Relaxed structures: P42/mnm MgH2(100) on Fm-3m CrN(100)

4 cells of MgH2(100) on 3 of CrN(100), with [001] along [01-1]; the film is strained by +0.2% and −3.5% in the plane and +1.4% along its normal. The learned potential PET-MAD placed the film on the substrate, for up to three pairs of terminations. DFT then relaxed up to 6 Å on each side of the interface, with the rest of the substrate held and the rest of the film rigid, and the same atoms of each slab alone.

The interface (66 Cr, 72 H, 36 Mg and 66 N atoms), relaxed in r2SCAN+rVV10:
240
Lattice="0 5.7655 0 -8.9559 0 0 0 0 56" pbc="T T F"
N -7.463 0.397 6.915
N -4.478 0.397 6.915
N -1.493 0.397 6.915
Cr -5.971 1.839 6.915
Cr -2.985 1.839 6.915
Cr 0 1.839 6.915
N -7.463 3.28 6.915
N -4.478 3.28 6.915
N -1.493 3.28 6.915
Cr -5.971 4.721 6.915
Cr -2.985 4.721 6.915
Cr 0 4.721 6.915
Cr -7.463 0.502 8.987
Cr -4.478 0.502 8.987
Cr -1.493 0.502 8.987
N -5.971 1.943 8.987
N -2.985 1.943 8.987
N 0 1.943 8.987
Cr -7.463 3.385 8.987
Cr -4.478 3.385 8.987
Cr -1.493 3.385 8.987
N -5.971 4.826 8.987
N -2.985 4.826 8.987
N 0 4.826 8.987
N -7.463 0.606 11.059
N -4.478 0.606 11.059
N -1.493 0.606 11.059
Cr -5.971 2.048 11.059
Cr -2.985 2.048 11.059
Cr 0 2.048 11.059
N -7.463 3.489 11.059
N -4.478 3.489 11.059
N -1.493 3.489 11.059
Cr -5.971 4.93 11.059
Cr -2.985 4.93 11.059
Cr 0 4.93 11.059
Cr -7.463 0.711 13.132
Cr -4.478 0.711 13.132
Cr -1.493 0.711 13.132
N -5.971 2.152 13.132
N -2.985 2.152 13.132
N 0 2.152 13.132
Cr -7.463 3.593 13.132
Cr -4.478 3.593 13.132
Cr -1.493 3.593 13.132
N -5.971 5.035 13.132
N -2.985 5.035 13.132
N 0 5.035 13.132
N -7.463 0.815 15.204
N -4.478 0.815 15.204
N -1.493 0.815 15.204
Cr -5.971 2.256 15.204
Cr -2.985 2.256 15.204
Cr 0 2.256 15.204
N -7.463 3.698 15.204
N -4.478 3.698 15.204
N -1.493 3.698 15.204
Cr -5.971 5.139 15.204
Cr -2.985 5.139 15.204
Cr 0 5.139 15.204
Cr -7.463 0.919 17.276
Cr -4.478 0.919 17.276
Cr -1.493 0.919 17.276
N -5.971 2.361 17.276
N -2.985 2.361 17.276
N 0 2.361 17.276
Cr -7.463 3.802 17.276
Cr -4.478 3.802 17.276
Cr -1.493 3.802 17.276
N -5.971 5.244 17.276
N -2.985 5.244 17.276
N 0 5.244 17.276
N -7.463 1.024 19.349
N -4.478 1.024 19.349
N -1.493 1.024 19.349
Cr -5.971 2.465 19.349
Cr -2.985 2.465 19.349
Cr 0 2.465 19.349
N -7.463 3.906 19.349
N -4.478 3.906 19.349
N -1.493 3.906 19.349
Cr -5.971 5.348 19.349
Cr -2.985 5.348 19.349
Cr 0 5.348 19.349
Cr -7.463 1.128 21.421
Cr -4.478 1.128 21.421
Cr -1.493 1.128 21.421
N -5.971 2.57 21.421
N -2.985 2.57 21.421
N 0 2.57 21.421
Cr -7.463 4.011 21.421
Cr -4.478 4.011 21.421
Cr -1.493 4.011 21.421
N -5.971 5.452 21.421
N -2.985 5.452 21.421
N 0 5.452 21.421
N -7.464 1.231 23.488
N -4.48 1.231 23.461
N -1.49 1.232 23.499
Cr -5.97 2.674 23.477
Cr -2.983 2.668 23.488
Cr -0.002 2.671 23.493
N -7.464 4.114 23.488
N -4.48 4.114 23.461
N -1.49 4.114 23.499
Cr -5.97 5.557 23.477
Cr -2.983 5.551 23.488
Cr -0.002 5.554 23.493
Cr -4.47 1.331 25.541
N -2.978 2.77 25.547
Cr -4.47 4.214 25.541
N -2.978 5.653 25.547
Cr -7.465 1.339 25.562
Cr -1.496 1.324 25.592
N -5.972 2.771 25.575
N -0.006 2.77 25.582
Cr -7.465 4.221 25.562
Cr -1.496 4.206 25.592
N -5.972 5.653 25.575
N -0.006 5.653 25.582
N -4.483 1.45 27.545
N -4.483 4.333 27.545
Cr -8.951 0.016 27.626
Cr -5.916 0.005 27.582
Cr -3.031 0.017 27.6
N -7.442 1.445 27.599
Cr -8.951 2.898 27.626
Cr -5.916 2.888 27.582
Cr -3.031 2.9 27.6
N -7.442 4.327 27.599
N -1.5 1.449 27.697
N -1.5 4.332 27.697
H -3.142 0.006 29.337
H -3.142 2.888 29.337
H -8.767 0.004 29.418
H -8.767 2.887 29.418
Mg -7.395 1.443 29.65
Mg -7.395 4.326 29.65
H -6.107 0.002 29.701
H -6.107 2.885 29.701
Mg -2.018 1.445 29.818
Mg -2.018 4.328 29.818
H -1.457 2.882 31.014
H -1.457 5.764 31.013
H -3.638 1.439 31.228
H -3.638 4.322 31.228
H -8.07 1.439 31.438
H -8.07 4.322 31.438
Mg -4.385 2.879 32.125
Mg -4.385 5.762 32.125
Mg -0.068 2.879 32.299
Mg -0.068 5.761 32.299
H -5.469 1.436 32.915
H -5.469 4.319 32.916
H -0.895 1.437 33.208
H -0.895 4.32 33.208
H -7.636 2.875 33.633
H -3.181 2.875 33.62
H -7.636 5.758 33.633
H -3.181 5.758 33.621
Mg -6.728 1.433 34.465
Mg -2.262 1.433 34.517
Mg -6.728 4.316 34.465
Mg -2.262 4.316 34.517
H -5.841 2.874 35.374
H -1.363 2.874 35.374
H -5.841 5.756 35.374
H -1.363 5.756 35.374
H -8.076 1.433 35.889
H -3.598 1.433 35.889
H -8.076 4.315 35.889
H -3.598 4.315 35.889
Mg -4.492 2.879 36.763
Mg -0.014 2.879 36.763
Mg -4.492 5.761 36.763
Mg -0.014 5.761 36.763
H -5.386 1.439 37.635
H -0.908 1.439 37.635
H -5.386 4.321 37.635
H -0.908 4.321 37.635
H -7.618 2.877 38.149
H -3.14 2.877 38.149
H -7.618 5.76 38.149
H -3.14 5.76 38.149
Mg -6.73 1.434 39.028
Mg -2.252 1.434 39.028
Mg -6.73 4.317 39.028
Mg -2.252 4.317 39.028
H -5.841 2.874 39.906
H -1.363 2.874 39.906
H -5.841 5.756 39.906
H -1.363 5.756 39.906
H -8.076 1.433 40.42
H -3.598 1.433 40.42
H -8.076 4.315 40.42
H -3.598 4.315 40.42
Mg -4.492 2.879 41.295
Mg -0.014 2.879 41.295
Mg -4.492 5.761 41.295
Mg -0.014 5.761 41.295
H -5.386 1.439 42.167
H -0.908 1.439 42.167
H -5.386 4.321 42.167
H -0.908 4.321 42.167
H -7.618 2.877 42.681
H -3.14 2.877 42.681
H -7.618 5.76 42.681
H -3.14 5.76 42.681
Mg -6.73 1.434 43.559
Mg -2.252 1.434 43.559
Mg -6.73 4.317 43.559
Mg -2.252 4.317 43.559
H -5.824 2.875 44.41
H -1.347 2.875 44.41
H -5.824 5.758 44.41
H -1.347 5.758 44.41
H -8.07 1.434 44.943
H -3.592 1.434 44.943
H -8.07 4.317 44.943
H -3.592 4.317 44.943
Mg -4.491 2.876 45.813
Mg -0.013 2.876 45.813
Mg -4.491 5.759 45.813
Mg -0.013 5.759 45.813
H -5.459 1.433 46.621
H -0.981 1.433 46.621
H -5.459 4.316 46.621
H -0.981 4.316 46.621
H -7.736 2.87 47.282
H -3.258 2.87 47.282
H -7.736 5.753 47.282
H -3.258 5.753 47.282
Mg -6.635 1.429 48.098
Mg -2.157 1.429 48.098
Mg -6.635 4.312 48.098
Mg -2.157 4.312 48.098
H -6.06 2.871 49.082
H -1.582 2.871 49.082
H -6.06 5.753 49.082
H -1.582 5.753 49.082

The strained slab of P42/mnm MgH2(100) alone (72 H and 36 Mg atoms), relaxed in r2SCAN+rVV10:
108
Lattice="0 5.7655 0 -8.9559 0 0 0 0 33.6" pbc="T T F"
H -7.416 2.87 6.747
H -2.936 2.869 6.746
H -7.416 5.753 6.747
H -2.934 5.751 6.745
Mg -6.81 1.429 7.727
Mg -2.331 1.427 7.726
Mg -6.81 4.312 7.727
Mg -2.331 4.31 7.727
H -5.715 2.869 8.536
H -1.236 2.868 8.536
H -5.714 5.752 8.536
H -1.236 5.751 8.537
H -8.005 1.427 9.185
H -3.527 1.427 9.183
H -8.005 4.31 9.185
H -3.527 4.31 9.184
Mg -4.487 2.868 10.006
Mg -0.009 2.869 10.007
Mg -4.487 5.751 10.006
Mg -0.009 5.751 10.007
H -5.388 1.427 10.868
H -0.91 1.427 10.869
H -5.388 4.31 10.868
H -0.91 4.31 10.869
H -7.627 2.869 11.405
H -3.149 2.869 11.405
H -7.627 5.751 11.405
H -3.149 5.751 11.405
Mg -6.725 1.427 12.269
Mg -2.248 1.427 12.269
Mg -6.725 4.31 12.269
Mg -2.248 4.31 12.269
H -5.827 2.869 13.141
H -1.35 2.869 13.141
H -5.827 5.751 13.141
H -1.35 5.751 13.141
H -8.062 1.428 13.656
H -3.584 1.428 13.656
H -8.062 4.31 13.656
H -3.584 4.31 13.656
Mg -4.479 2.874 14.531
Mg -0.001 2.874 14.531
Mg -4.479 5.756 14.531
Mg -0.001 5.756 14.531
H -5.372 1.434 15.402
H -0.894 1.434 15.402
H -5.372 4.316 15.402
H -0.894 4.316 15.402
H -7.605 2.873 15.917
H -3.127 2.873 15.917
H -7.605 5.755 15.917
H -3.127 5.755 15.917
Mg -6.717 1.429 16.795
Mg -2.239 1.429 16.795
Mg -6.717 4.312 16.795
Mg -2.239 4.312 16.795
H -5.827 2.869 17.673
H -1.35 2.869 17.673
H -5.827 5.751 17.673
H -1.35 5.751 17.673
H -8.062 1.428 18.188
H -3.584 1.428 18.188
H -8.062 4.31 18.188
H -3.584 4.31 18.188
Mg -4.479 2.874 19.063
Mg -0.001 2.874 19.063
Mg -4.479 5.756 19.063
Mg -0.001 5.756 19.063
H -5.372 1.434 19.934
H -0.894 1.434 19.934
H -5.372 4.316 19.934
H -0.894 4.316 19.934
H -7.605 2.873 20.449
H -3.127 2.873 20.449
H -7.605 5.755 20.449
H -3.127 5.755 20.449
Mg -6.717 1.429 21.327
Mg -2.239 1.429 21.327
Mg -6.717 4.312 21.327
Mg -2.239 4.312 21.327
H -5.811 2.87 22.177
H -1.333 2.87 22.177
H -5.811 5.753 22.177
H -1.333 5.753 22.177
H -8.056 1.429 22.711
H -3.578 1.429 22.711
H -8.056 4.312 22.711
H -3.578 4.312 22.711
Mg -4.477 2.871 23.581
Mg 0.001 2.871 23.581
Mg -4.477 5.754 23.581
Mg 0.001 5.754 23.581
H -5.445 1.429 24.389
H -0.967 1.429 24.389
H -5.445 4.311 24.389
H -0.967 4.311 24.389
H -7.722 2.865 25.05
H -3.244 2.865 25.05
H -7.722 5.747 25.05
H -3.244 5.747 25.05
Mg -6.622 1.424 25.866
Mg -2.144 1.424 25.866
Mg -6.622 4.307 25.866
Mg -2.144 4.307 25.866
H -6.046 2.866 26.85
H -1.568 2.866 26.85
H -6.046 5.748 26.85
H -1.568 5.748 26.85
